Relaxed structures from a DFT study of Hf on Se's site in free-standing monolayer 1T-HfSe2

They can include metastable forms and reference structures, such as a clean host or a free molecule. Learned potentials proposed many of the starting structures, and made any amorphous part.

A slab (Hf37Se71, charge -1, net moment 3 μB), relaxed in r2SCAN+rVV10:
108
Lattice="22.5286 0 0 -11.2643 19.5103 0 0 0 19" pbc="T T F"
Se 2.023 1.002 7.561
Se 20.555 1.129 7.897
Se -0.085 4.398 7.898
Se 3.869 4.374 7.943
Se 11.289 17.226 7.942
Se 5.699 1.097 8.056
Se 18.741 4.355 8.116
Se 1.886 7.599 8.109
Se -7.486 17.28 8.055
Se 7.504 17.331 8.108
Se 9.408 1.096 8.206
Se 13.14 1.102 8.233
Se 16.859 1.118 8.151
Se 7.55 4.347 8.179
Se 15.014 4.353 8.247
Se -1.924 7.603 8.15
Se 5.651 7.59 8.183
Se 16.88 7.584 8.246
Se -3.77 10.833 8.231
Se -0.005 10.839 8.196
Se 3.767 10.836 8.205
Se 7.52 10.834 8.232
Se -5.632 14.069 8.203
Se -1.878 14.086 8.219
Se 1.884 14.088 8.218
Se 5.641 14.084 8.205
Se 9.394 14.076 8.182
Se 13.152 14.052 8.177
Se -3.74 17.336 8.167
Se 0.005 17.348 8.221
Se 3.753 17.349 8.197
Se 11.274 4.347 8.256
Se 9.4 7.588 8.254
Se 13.141 7.588 8.279
Se 11.271 10.829 8.252
Se 15.015 10.826 8.254
Hf 0.082 0.101 9.164
Hf 1.833 3.132 9.165
Hf 3.681 0.043 9.423
Hf -1.851 3.237 9.512
Hf 18.809 0.01 9.6
Hf 5.59 3.251 9.605
Hf 0.011 6.468 9.601
Hf -9.407 16.296 9.605
Hf 9.437 16.333 9.649
Hf 3.717 6.425 9.65
Hf 1.885 9.729 9.738
Hf -5.646 16.291 9.714
Hf 5.659 16.266 9.738
Hf -3.789 19.507 9.715
Hf 11.257 0.003 9.78
Hf 15.037 0.002 9.758
Hf 9.369 3.244 9.787
Hf 13.145 3.249 9.808
Hf 16.918 3.247 9.751
Hf -3.738 6.489 9.75
Hf 7.487 6.494 9.768
Hf 11.257 6.502 9.83
Hf 15.026 6.501 9.826
Hf -1.869 9.74 9.757
Hf 5.625 9.731 9.772
Hf -5.627 9.755 9.806
Hf 9.38 9.76 9.804
Hf 13.14 9.764 9.828
Hf -7.51 13.028 9.784
Hf -3.76 13.013 9.778
Hf 0.005 12.998 9.77
Hf 3.768 13 9.771
Hf 7.528 13.026 9.771
Hf 11.262 13.032 9.766
Hf -1.881 16.262 9.765
Hf 1.888 16.261 9.771
Se 3.601 2.16 11.101
Se 1.805 5.159 11.059
Se -9.456 18.564 11.1
Se 9.578 18.622 11.059
Se 18.923 2.157 11.19
Se -1.793 5.297 11.19
Se 5.562 5.363 11.243
Se 0.014 8.581 11.247
Se 11.279 15.264 11.242
Se -5.76 18.501 11.181
Se 5.719 18.461 11.247
Se 7.42 2.171 11.261
Se 11.255 2.159 11.349
Se 15.069 2.162 11.336
Se 16.942 5.394 11.336
Se -3.724 8.633 11.334
Se 3.728 8.583 11.271
Se 7.488 8.654 11.343
Se -5.629 11.937 11.347
Se -1.871 11.906 11.323
Se 1.885 11.892 11.309
Se 5.641 11.92 11.323
Se 9.393 11.953 11.342
Se -3.783 15.202 11.304
Se 0.001 15.175 11.324
Se 3.786 15.185 11.31
Se 7.574 15.244 11.27
Se -7.556 15.252 11.26
Se -1.914 18.438 11.305
Se 1.897 18.431 11.325
Hf 1.015 1.582 11.439
Se 9.352 5.406 11.354
Se 13.147 5.409 11.379
Se 11.255 8.679 11.382
Se 15.032 8.674 11.377
Se 13.137 11.962 11.352

A slab (Hf37Se71, charge -1, net moment 5 μB), relaxed in r2SCAN+rVV10:
108
Lattice="22.5286 0 0 -11.2643 19.5103 0 0 0 19" pbc="T T F"
Se 1.997 1.019 7.613
Se 20.533 1.134 7.841
Se -0.099 4.413 7.845
Se 3.896 4.414 7.881
Se 11.267 17.18 7.877
Se 5.709 1.109 8.008
Se -7.491 17.266 8.005
Se 16.846 1.125 8.121
Se 18.729 4.362 8.098
Se -1.937 7.611 8.122
Se 1.89 7.614 8.078
Se 13.143 14.024 8.148
Se -3.736 17.334 8.126
Se 7.494 17.319 8.077
Se 9.417 1.108 8.179
Se 13.137 1.11 8.207
Se 7.567 4.367 8.153
Se 11.274 4.355 8.246
Se 15.008 4.357 8.23
Se 5.665 7.604 8.173
Se 9.405 7.593 8.245
Se 16.872 7.585 8.229
Se -3.778 10.83 8.204
Se -0.01 10.846 8.171
Se 3.774 10.841 8.183
Se 7.52 10.835 8.227
Se 11.268 10.82 8.243
Se 15.007 10.82 8.243
Se -5.637 14.054 8.174
Se -1.88 14.083 8.186
Se 1.883 14.089 8.196
Se 5.641 14.076 8.183
Se 9.389 14.058 8.172
Se 0.007 17.351 8.187
Se 3.745 17.35 8.172
Se 13.138 7.589 8.277
Hf -0.004 0.008 9.058
Hf 1.869 3.253 9.071
Hf -7.504 19.508 9.379
Hf -1.868 3.246 9.476
Hf 18.766 0.004 9.563
Hf 5.642 3.281 9.562
Hf -0.006 6.51 9.567
Hf 3.737 6.469 9.628
Hf 13.124 16.235 9.557
Hf 9.409 16.293 9.628
Hf 15.023 0.002 9.733
Hf 16.906 3.251 9.737
Hf -3.748 6.496 9.738
Hf 1.884 9.747 9.707
Hf -1.876 9.753 9.732
Hf 0.005 13.001 9.744
Hf -5.628 16.261 9.666
Hf -1.873 16.257 9.729
Hf 1.886 16.258 9.746
Hf 5.643 16.259 9.707
Hf -3.755 19.506 9.669
Hf 11.265 0.001 9.756
Hf 9.392 3.25 9.776
Hf 13.15 3.254 9.8
Hf 7.504 6.517 9.768
Hf 11.261 6.507 9.833
Hf 15.021 6.503 9.823
Hf -5.63 9.748 9.797
Hf 5.628 9.745 9.767
Hf 9.382 9.758 9.81
Hf 13.138 9.756 9.831
Hf -7.504 13.002 9.771
Hf -3.754 13.006 9.752
Hf 3.762 13.003 9.755
Hf 7.517 13.016 9.766
Hf 11.251 13.005 9.765
Se 3.551 2.155 11.008
Se 1.803 5.161 11.005
Se -9.478 18.6 11.002
Se 9.58 18.627 11
Se -5.747 18.492 11.129
Se 18.929 2.148 11.157
Se 7.408 2.168 11.226
Se -1.784 5.295 11.157
Se 5.559 5.355 11.22
Se 0.013 8.584 11.226
Se -7.561 15.262 11.221
Se 11.285 15.272 11.217
Se 5.717 18.46 11.226
Hf 0.937 1.614 11.347
Se 11.252 2.154 11.34
Se 15.07 2.155 11.32
Se 9.354 5.402 11.348
Se 16.948 5.39 11.324
Se -3.718 8.636 11.318
Se 3.718 8.587 11.255
Se -5.626 11.941 11.336
Se -1.871 11.907 11.301
Se 1.879 11.895 11.296
Se 5.635 11.923 11.32
Se 9.389 11.955 11.35
Se 13.141 11.962 11.344
Se -3.785 15.205 11.276
Se -0.005 15.178 11.299
Se 3.782 15.189 11.297
Se 7.567 15.252 11.255
Se -1.918 18.438 11.278
Se 1.896 18.43 11.304
Se 13.15 5.405 11.382
Se 7.483 8.656 11.351
Se 11.256 8.678 11.387
Se 15.036 8.672 11.381

A slab (Hf37Se71, charge -1, net moment 1 μB), relaxed in HSE06:
108
Lattice="22.623 0 0 -11.3115 19.5921 0 0 0 19" pbc="T T F"
Se 2.014 1.019 7.523
Se 20.675 1.119 7.84
Se -0.053 4.397 7.846
Se 3.878 4.385 7.872
Se 11.343 17.308 7.873
Se 5.709 1.078 7.981
Se 18.811 4.382 8.005
Se 1.902 7.625 8.018
Se -7.502 17.372 7.986
Se 7.545 17.397 8.012
Se 9.432 1.088 8.114
Se 13.19 1.094 8.128
Se 16.937 1.114 8.06
Se 7.57 4.355 8.066
Se 11.323 4.357 8.137
Se 15.085 4.366 8.134
Se -1.92 7.635 8.069
Se 5.667 7.622 8.077
Se 9.439 7.617 8.128
Se 16.961 7.614 8.139
Se -3.777 10.888 8.138
Se 0.004 10.884 8.111
Se 3.781 10.88 8.108
Se 7.551 10.879 8.12
Se 11.322 10.876 8.131
Se 15.088 10.875 8.145
Se -5.651 14.143 8.121
Se -1.884 14.148 8.137
Se 1.89 14.146 8.128
Se 5.664 14.141 8.105
Se 9.432 14.138 8.076
Se 13.214 14.125 8.071
Se -3.759 17.409 8.105
Se 0.001 17.414 8.132
Se 3.772 17.411 8.103
Se 13.202 7.619 8.157
Hf 0.136 0.094 9.159
Hf 1.875 3.101 9.17
Hf 3.667 0.06 9.419
Hf 20.721 3.278 9.382
Hf 5.569 3.237 9.523
Hf 0.041 6.472 9.519
Hf -9.443 16.415 9.527
Hf 7.61 19.588 9.51
Hf 7.483 0.011 9.642
Hf 16.965 3.249 9.65
Hf 3.747 6.435 9.568
Hf 7.514 6.5 9.643
Hf 11.325 13.1 9.645
Hf 5.689 16.332 9.644
Hf -5.692 16.372 9.644
Hf 9.493 16.393 9.564
Hf 11.298 0.002 9.685
Hf 9.372 3.253 9.67
Hf 13.172 3.262 9.689
Hf -3.755 6.541 9.654
Hf 11.298 6.529 9.7
Hf 15.086 6.529 9.71
Hf -5.664 9.818 9.698
Hf -1.867 9.78 9.662
Hf 1.898 9.762 9.651
Hf 5.656 9.762 9.667
Hf 9.421 9.799 9.683
Hf 13.191 9.809 9.704
Hf 3.792 13.049 9.676
Hf -7.555 13.113 9.678
Hf -3.777 13.073 9.694
Hf 0.005 13.056 9.685
Hf 7.57 13.076 9.665
Hf -1.903 16.338 9.691
Hf 1.891 16.326 9.68
Hf 3.793 19.585 9.651
Se 1.83 5.227 11.001
Se 9.584 18.661 10.992
Se 3.664 2.21 11.077
Se 19.003 2.179 11.086
Se -1.813 5.309 11.093
Se -9.518 18.588 11.077
Se -5.784 18.578 11.135
Se 7.474 2.183 11.181
Se 11.306 2.176 11.24
Se 15.128 2.168 11.223
Se 5.606 5.393 11.156
Se 9.394 5.431 11.231
Se 17.006 5.419 11.223
Se 0.017 8.622 11.16
Se 3.76 8.626 11.175
Se -3.74 8.671 11.231
Se 7.532 8.685 11.224
Se 1.898 11.941 11.219
Se -5.658 11.98 11.25
Se -1.878 11.954 11.233
Se 5.671 11.966 11.218
Se 9.44 11.993 11.224
Se 13.189 12.007 11.237
Se 0.009 15.236 11.237
Se 3.805 15.247 11.214
Se -7.58 15.298 11.186
Se -3.796 15.262 11.229
Se 7.605 15.291 11.17
Se 11.327 15.308 11.154
Se -1.917 18.519 11.225
Se 1.905 18.51 11.224
Se 5.737 18.534 11.151
Se 13.197 5.432 11.258
Se 11.307 8.709 11.257
Se 15.09 8.711 11.262
Hf 1.202 1.494 11.477

A slab (Hf37Se71, charge -1, net moment 3 μB), relaxed in HSE06:
108
Lattice="22.623 0 0 -11.3115 19.5921 0 0 0 19" pbc="T T F"
Se 2.042 0.995 7.544
Se 20.639 1.135 7.898
Se -0.091 4.416 7.896
Se 3.878 4.384 7.924
Se 11.341 17.309 7.934
Se 5.716 1.093 8.057
Se 16.932 1.121 8.146
Se 18.833 4.367 8.123
Se -1.931 7.633 8.149
Se 1.889 7.63 8.094
Se -7.518 17.359 8.064
Se 7.534 17.404 8.093
Se 9.442 1.094 8.204
Se 13.194 1.103 8.226
Se 7.58 4.36 8.163
Se 11.324 4.359 8.245
Se 15.083 4.366 8.241
Se 5.676 7.62 8.159
Se 9.445 7.617 8.232
Se 16.958 7.614 8.244
Se -3.784 10.88 8.232
Se -0.008 10.885 8.192
Se 3.778 10.881 8.186
Se 7.552 10.877 8.209
Se 11.324 10.873 8.235
Se -5.654 14.134 8.21
Se -1.889 14.147 8.222
Se 1.885 14.147 8.21
Se 5.661 14.142 8.185
Se 9.436 14.131 8.162
Se 13.212 14.118 8.172
Se -3.762 17.408 8.176
Se -0.001 17.418 8.219
Se 3.765 17.42 8.188
Se 13.204 7.617 8.267
Se 15.084 10.874 8.251
Hf 0.097 0.128 9.179
Hf 1.825 3.118 9.168
Hf 3.664 0.062 9.437
Hf -1.836 3.235 9.529
Hf 18.901 0.011 9.598
Hf 5.602 3.262 9.585
Hf 3.728 6.441 9.622
Hf 0.014 6.482 9.599
Hf -9.451 16.378 9.598
Hf 9.481 16.41 9.627
Hf 7.494 -0.001 9.722
Hf 17.003 3.257 9.748
Hf 7.518 6.518 9.742
Hf 1.892 9.764 9.726
Hf 5.647 9.769 9.746
Hf 7.56 13.084 9.746
Hf 11.31 13.089 9.748
Hf 5.685 16.336 9.723
Hf -5.679 16.369 9.728
Hf 11.303 0.003 9.777
Hf 15.106 0.002 9.75
Hf 9.407 3.253 9.775
Hf 13.207 3.259 9.798
Hf -3.744 6.503 9.751
Hf 11.308 6.525 9.812
Hf 15.097 6.523 9.818
Hf -5.645 9.791 9.804
Hf -1.876 9.774 9.756
Hf 9.421 9.799 9.78
Hf 13.2 9.803 9.815
Hf 0.001 13.05 9.768
Hf -7.54 13.085 9.782
Hf -3.778 13.068 9.783
Hf 3.783 13.053 9.755
Hf -1.895 16.332 9.773
Hf 1.895 16.33 9.765
Se 1.828 5.194 11.05
Se 3.62 2.181 11.102
Se -9.504 18.641 11.111
Se 9.607 18.675 11.053
Se 19.001 2.156 11.195
Se -1.79 5.322 11.197
Se 5.587 5.388 11.22
Se 0.02 8.618 11.243
Se 3.75 8.616 11.247
Se 7.605 15.3 11.248
Se 11.32 15.325 11.228
Se 5.741 18.53 11.24
Se -5.787 18.583 11.192
Se 7.447 2.189 11.253
Se 11.301 2.171 11.341
Se 15.132 2.168 11.329
Se 9.39 5.432 11.335
Se 17.016 5.413 11.336
Se -3.738 8.668 11.334
Se 7.521 8.689 11.317
Se 1.897 11.94 11.299
Se -5.655 11.985 11.348
Se -1.877 11.954 11.323
Se 5.667 11.966 11.299
Se 9.431 11.999 11.319
Se 13.187 12.009 11.34
Se 0.003 15.237 11.322
Se 3.803 15.244 11.297
Se -7.597 15.314 11.262
Se -3.799 15.264 11.312
Se -1.921 18.518 11.308
Se 1.906 18.507 11.318
Se 13.201 5.431 11.368
Se 11.299 8.714 11.362
Se 15.093 8.708 11.371
Hf 1.033 1.592 11.456

A slab (Hf37Se71, charge -1, net moment 1 μB), relaxed in HSE06:
108
Lattice="22.623 0 0 -11.3115 19.5921 0 0 0 19" pbc="T T F"
Se 2.009 1.01 7.523
Se 20.673 1.113 7.842
Se -0.059 4.397 7.837
Se 3.879 4.377 7.88
Se 11.336 17.315 7.863
Se 5.716 1.079 7.994
Se 18.803 4.378 8.002
Se 1.902 7.626 8.014
Se -7.504 17.379 7.975
Se 7.542 17.401 8.011
Se 9.434 1.091 8.13
Se 13.187 1.095 8.142
Se 16.933 1.112 8.068
Se 7.568 4.35 8.082
Se 15.078 4.364 8.14
Se -1.926 7.636 8.059
Se 5.668 7.618 8.078
Se 9.436 7.612 8.133
Se 16.955 7.612 8.133
Se -3.78 10.89 8.127
Se 0.001 10.888 8.103
Se 3.78 10.883 8.102
Se 7.549 10.878 8.114
Se 11.318 10.875 8.122
Se 15.084 10.874 8.133
Se -5.652 14.148 8.112
Se 5.662 14.146 8.102
Se 9.428 14.141 8.067
Se 13.21 14.124 8.058
Se -1.885 14.152 8.134
Se 1.888 14.151 8.127
Se -3.759 17.411 8.109
Se 0 17.418 8.14
Se 3.77 17.414 8.11
Se 11.317 4.353 8.152
Se 13.196 7.615 8.157
Hf 0.138 0.098 9.178
Hf 1.866 3.104 9.152
Hf 3.667 0.063 9.418
Hf 20.714 3.273 9.374
Hf 5.57 3.236 9.536
Hf 0.033 6.476 9.509
Hf -9.449 16.42 9.512
Hf 7.612 19.589 9.514
Hf 3.743 6.446 9.566
Hf -3.761 6.542 9.649
Hf 1.895 9.77 9.642
Hf 11.322 13.104 9.633
Hf 5.693 16.335 9.646
Hf -5.698 16.373 9.642
Hf 9.501 16.401 9.558
Hf 7.483 0.008 9.651
Hf 11.298 0 9.699
Hf 16.965 3.249 9.651
Hf 9.375 3.253 9.69
Hf 13.174 3.263 9.703
Hf 7.513 6.501 9.653
Hf 11.296 6.532 9.707
Hf 15.084 6.531 9.71
Hf -5.668 9.821 9.688
Hf -1.871 9.782 9.653
Hf 5.658 9.768 9.661
Hf 9.42 9.802 9.679
Hf 13.189 9.812 9.695
Hf -7.56 13.118 9.664
Hf -3.781 13.073 9.686
Hf 0.002 13.059 9.68
Hf 3.791 13.053 9.671
Hf 7.571 13.083 9.658
Hf -1.905 16.337 9.695
Hf 1.893 16.327 9.685
Hf 3.793 19.586 9.662
Se 1.823 5.225 10.988
Se 9.584 18.661 11
Se 3.636 2.215 11.08
Se 19.003 2.183 11.09
Se -1.814 5.311 11.082
Se 11.329 15.309 11.148
Se -9.501 18.572 11.072
Se -5.786 18.578 11.136
Se 7.464 2.182 11.194
Se 15.129 2.17 11.232
Se 5.599 5.397 11.158
Se 9.392 5.436 11.244
Se 17.005 5.422 11.222
Se 0.013 8.624 11.15
Se 3.755 8.628 11.168
Se -3.743 8.674 11.222
Se 7.529 8.692 11.224
Se 1.896 11.941 11.213
Se -5.662 11.98 11.238
Se -1.882 11.955 11.225
Se 5.67 11.967 11.212
Se 9.44 11.997 11.216
Se 13.187 12.01 11.225
Se 0.006 15.233 11.239
Se 3.806 15.245 11.215
Se -7.584 15.293 11.175
Se -3.803 15.26 11.226
Se 7.608 15.29 11.166
Se -1.919 18.514 11.235
Se 1.906 18.507 11.236
Se 5.74 18.534 11.157
Se 11.304 2.177 11.257
Se 13.197 5.437 11.265
Se 11.305 8.716 11.255
Se 15.087 8.716 11.256
Hf 1.174 1.466 11.477

A slab (Hf37Se71, charge -2), relaxed in r2SCAN+rVV10:
108
Lattice="22.5286 0 0 -11.2643 19.5103 0 0 0 19" pbc="T T F"
Se 2.012 1.007 7.545
Se 20.572 1.097 7.833
Se -0.051 4.398 7.836
Se 3.856 4.364 7.86
Se 11.291 17.239 7.86
Se 5.693 1.066 7.984
Se 18.738 4.358 7.989
Se 1.895 7.599 8.025
Se -7.464 17.297 7.985
Se 7.509 17.319 8.022
Se 9.393 1.083 8.129
Se 13.132 1.085 8.142
Se 16.858 1.105 8.066
Se 7.539 4.338 8.073
Se 11.273 4.338 8.145
Se 15.02 4.347 8.138
Se -1.914 7.609 8.072
Se 5.639 7.591 8.091
Se 9.395 7.585 8.142
Se 16.888 7.582 8.141
Se -3.761 10.845 8.149
Se 0.006 10.841 8.129
Se 3.764 10.837 8.131
Se 7.517 10.834 8.137
Se 11.271 10.833 8.144
Se 15.022 10.83 8.15
Se -5.628 14.084 8.134
Se 5.638 14.081 8.13
Se 9.387 14.08 8.091
Se 13.155 14.063 8.076
Se -3.74 17.332 8.119
Se 3.755 17.334 8.124
Se 13.142 7.588 8.167
Se -1.874 14.087 8.158
Se 1.881 14.086 8.156
Se 0.003 17.338 8.155
Hf 0.121 0.095 9.166
Hf 1.854 3.099 9.167
Hf 3.67 0.049 9.429
Hf -1.878 3.25 9.377
Hf 18.844 0 9.513
Hf 5.54 3.226 9.526
Hf 0.034 6.44 9.518
Hf -9.411 16.353 9.529
Hf 16.907 3.236 9.646
Hf 3.725 6.4 9.572
Hf 9.46 16.337 9.571
Hf 7.451 0.016 9.652
Hf 11.251 0.002 9.703
Hf 15.045 -0.002 9.667
Hf 9.328 3.24 9.683
Hf 13.117 3.251 9.699
Hf -3.734 6.501 9.65
Hf 7.477 6.47 9.655
Hf 11.247 6.505 9.709
Hf 15.025 6.5 9.71
Hf -1.863 9.733 9.675
Hf 1.888 9.713 9.67
Hf 5.631 9.719 9.687
Hf -5.644 9.776 9.705
Hf 9.381 9.759 9.7
Hf 13.131 9.77 9.711
Hf -3.764 13.016 9.709
Hf 0.004 12.999 9.711
Hf 3.776 12.993 9.702
Hf 7.541 13.026 9.686
Hf -7.529 13.063 9.687
Hf 11.277 13.053 9.656
Hf -5.677 16.3 9.655
Hf -1.901 16.271 9.711
Hf 1.885 16.259 9.707
Hf 5.672 16.268 9.666
Se 1.809 5.191 11.006
Se 9.548 18.601 11.003
Se 3.629 2.203 11.07
Se 18.929 2.177 11.088
Se -1.808 5.277 11.092
Se -9.48 18.518 11.071
Se -5.764 18.503 11.147
Se 7.435 2.176 11.197
Se 15.071 2.166 11.231
Se 5.577 5.366 11.166
Se 9.35 5.408 11.242
Se 16.934 5.395 11.221
Se -3.728 8.625 11.237
Se 0.012 8.578 11.171
Se 3.741 8.578 11.194
Se 7.496 8.646 11.24
Se 1.888 11.886 11.241
Se 5.646 11.914 11.239
Se 9.401 11.946 11.24
Se 13.132 11.96 11.245
Se -7.554 15.236 11.2
Se -3.788 15.2 11.245
Se 3.791 15.185 11.239
Se 7.581 15.234 11.191
Se 11.282 15.25 11.166
Se -1.915 18.443 11.242
Se 1.896 18.438 11.244
Se 5.717 18.463 11.165
Se 11.256 2.17 11.252
Se 13.143 5.41 11.265
Se 11.26 8.672 11.274
Se 15.026 8.672 11.268
Se -5.639 11.928 11.258
Se -1.878 11.901 11.25
Se 0.006 15.172 11.261
Hf 1.152 1.503 11.455

A slab (Hf37Se71, charge -2, net moment 2 μB), relaxed in r2SCAN+rVV10:
108
Lattice="22.5286 0 0 -11.2643 19.5103 0 0 0 19" pbc="T T F"
Se 2.013 1.004 7.557
Se 20.565 1.121 7.884
Se -0.078 4.39 7.883
Se 3.871 4.378 7.94
Se 11.281 17.221 7.932
Se 5.706 1.089 8.039
Se -7.478 17.28 8.029
Se 16.857 1.112 8.139
Se 18.731 4.357 8.092
Se -1.923 7.607 8.133
Se 1.891 7.602 8.094
Se 13.153 14.055 8.146
Se 7.504 17.326 8.095
Se 9.405 1.093 8.194
Se 13.136 1.096 8.221
Se 7.545 4.34 8.158
Se 11.272 4.345 8.238
Se 15.01 4.348 8.225
Se 5.646 7.594 8.168
Se 9.396 7.588 8.235
Se 16.881 7.585 8.221
Se -3.768 10.838 8.211
Se 0.001 10.841 8.186
Se 3.766 10.838 8.199
Se 7.518 10.835 8.219
Se 11.266 10.83 8.229
Se 15.014 10.825 8.229
Se -5.63 14.074 8.184
Se -1.874 14.088 8.209
Se 1.885 14.089 8.212
Se 5.641 14.085 8.201
Se 9.387 14.078 8.165
Se -3.737 17.334 8.161
Se 0.006 17.344 8.213
Se 3.755 17.343 8.192
Se 13.137 7.587 8.254
Hf 0.103 0.088 9.164
Hf 1.851 3.12 9.159
Hf 3.694 0.035 9.428
Hf -1.873 3.246 9.474
Hf 18.824 0.002 9.586
Hf 5.571 3.235 9.602
Hf 3.725 6.424 9.645
Hf 0.022 6.462 9.582
Hf -9.404 16.319 9.59
Hf 9.449 16.327 9.645
Hf 7.467 0.001 9.705
Hf 16.906 3.24 9.73
Hf -3.742 6.504 9.729
Hf 7.482 6.482 9.748
Hf -1.865 9.743 9.738
Hf 1.888 9.725 9.732
Hf 11.269 13.043 9.74
Hf -5.656 16.295 9.7
Hf 5.669 16.268 9.736
Hf 3.773 19.506 9.746
Hf 11.251 0 9.772
Hf 9.349 3.244 9.77
Hf 13.129 3.247 9.791
Hf 11.251 6.504 9.806
Hf 15.022 6.502 9.802
Hf 5.63 9.73 9.765
Hf -5.636 9.772 9.782
Hf 9.38 9.761 9.79
Hf 13.136 9.769 9.801
Hf -7.523 13.047 9.757
Hf -3.763 13.018 9.763
Hf 0.003 13.001 9.765
Hf 3.77 13 9.768
Hf 7.532 13.026 9.765
Hf -1.887 16.264 9.76
Hf 1.887 16.26 9.769
Se 1.801 5.163 11.046
Se 3.598 2.169 11.097
Se -9.454 18.544 11.091
Se 9.577 18.624 11.051
Se 18.924 2.164 11.17
Se -1.798 5.293 11.164
Se 5.566 5.363 11.238
Se 0.011 8.578 11.235
Se -7.551 15.242 11.248
Se 11.285 15.261 11.236
Se -5.759 18.499 11.183
Se 5.722 18.464 11.241
Se 7.426 2.168 11.257
Se 11.255 2.16 11.337
Se 15.069 2.163 11.319
Se 9.351 5.406 11.338
Se 16.939 5.397 11.31
Se -3.726 8.633 11.313
Se 3.732 8.583 11.267
Se 7.493 8.649 11.328
Se -5.63 11.935 11.327
Se -1.874 11.903 11.312
Se 1.885 11.89 11.304
Se 5.643 11.918 11.319
Se 9.401 11.951 11.325
Se 13.137 11.963 11.329
Se -3.785 15.2 11.297
Se 0.002 15.172 11.322
Se 3.789 15.185 11.308
Se 7.579 15.238 11.269
Se -1.914 18.437 11.301
Se 1.898 18.432 11.319
Hf 1.058 1.534 11.443
Se 13.147 5.411 11.357
Se 11.258 8.677 11.364
Se 15.03 8.675 11.353

A slab (Hf37Se71, charge -2, net moment 4 μB), relaxed in r2SCAN+rVV10:
108
Lattice="22.5286 0 0 -11.2643 19.5103 0 0 0 19" pbc="T T F"
Se 2.023 1.001 7.567
Se 20.548 1.126 7.902
Se -0.088 4.404 7.903
Se 11.285 17.223 7.949
Se 3.867 4.377 7.952
Se 5.698 1.099 8.066
Se 18.744 4.353 8.136
Se 1.886 7.6 8.119
Se -7.489 17.278 8.064
Se 7.503 17.329 8.119
Se 9.408 1.096 8.222
Se 13.139 1.102 8.247
Se 16.859 1.117 8.168
Se 7.549 4.35 8.193
Se -1.925 7.604 8.167
Se 5.652 7.589 8.202
Se -3.772 10.831 8.246
Se -0.007 10.84 8.213
Se 3.768 10.836 8.214
Se 13.149 14.047 8.19
Se -5.632 14.066 8.22
Se -1.879 14.084 8.232
Se 1.883 14.088 8.235
Se 5.642 14.081 8.214
Se 9.395 14.072 8.201
Se -3.74 17.335 8.18
Se 0.005 17.347 8.232
Se 3.75 17.349 8.213
Se 11.273 4.346 8.276
Se 15.014 4.352 8.263
Se 9.402 7.587 8.267
Se 13.141 7.587 8.302
Se 16.88 7.582 8.263
Se 7.517 10.835 8.251
Se 11.271 10.825 8.266
Se 15.014 10.825 8.275
Hf 0.078 0.1 9.169
Hf 1.828 3.133 9.173
Hf 3.682 0.041 9.433
Hf -1.836 3.228 9.53
Hf 18.809 0.008 9.617
Hf 5.592 3.256 9.619
Hf 0.01 6.47 9.616
Hf 13.118 16.289 9.615
Hf 3.715 6.424 9.663
Hf -5.645 16.287 9.725
Hf 9.436 16.332 9.662
Hf -3.786 19.507 9.726
Hf 11.26 0.003 9.797
Hf 15.038 0.001 9.775
Hf 9.371 3.245 9.804
Hf 13.15 3.25 9.828
Hf 16.923 3.247 9.769
Hf -3.737 6.483 9.769
Hf 7.49 6.5 9.787
Hf 15.026 6.499 9.848
Hf -5.627 9.749 9.827
Hf -1.869 9.738 9.774
Hf 1.887 9.731 9.752
Hf 5.626 9.73 9.789
Hf 9.38 9.759 9.824
Hf -7.511 13.022 9.802
Hf -3.76 13.009 9.796
Hf 0.006 12.995 9.785
Hf 3.77 12.998 9.787
Hf 7.528 13.024 9.789
Hf 11.258 13.025 9.786
Hf -1.879 16.259 9.78
Hf 1.891 16.259 9.786
Hf 5.658 16.262 9.752
Hf 11.257 6.502 9.852
Hf 13.139 9.761 9.851
Se 3.591 2.157 11.109
Se 1.807 5.157 11.074
Se -9.46 18.57 11.106
Se 9.582 18.619 11.072
Se 18.929 2.153 11.209
Se -1.786 5.293 11.209
Se -5.761 18.499 11.189
Se 7.417 2.169 11.274
Se 5.561 5.36 11.262
Se 0.016 8.579 11.267
Se 3.726 8.58 11.284
Se -1.869 11.903 11.341
Se 1.886 11.891 11.332
Se 5.644 11.916 11.341
Se -3.783 15.202 11.322
Se 0.001 15.174 11.339
Se 3.787 15.183 11.332
Se 7.575 15.245 11.284
Se -7.557 15.253 11.271
Se 11.281 15.266 11.26
Se -1.915 18.437 11.323
Se 1.899 18.429 11.341
Se 5.721 18.458 11.268
Hf 0.985 1.594 11.433
Se 11.255 2.158 11.372
Se 15.073 2.159 11.353
Se 9.354 5.403 11.373
Se 13.149 5.407 11.406
Se 16.948 5.39 11.357
Se -3.72 8.629 11.352
Se 7.488 8.653 11.37
Se 11.255 8.676 11.402
Se 15.033 8.671 11.406
Se -5.629 11.936 11.37
Se 9.393 11.951 11.369
Se 13.14 11.959 11.371
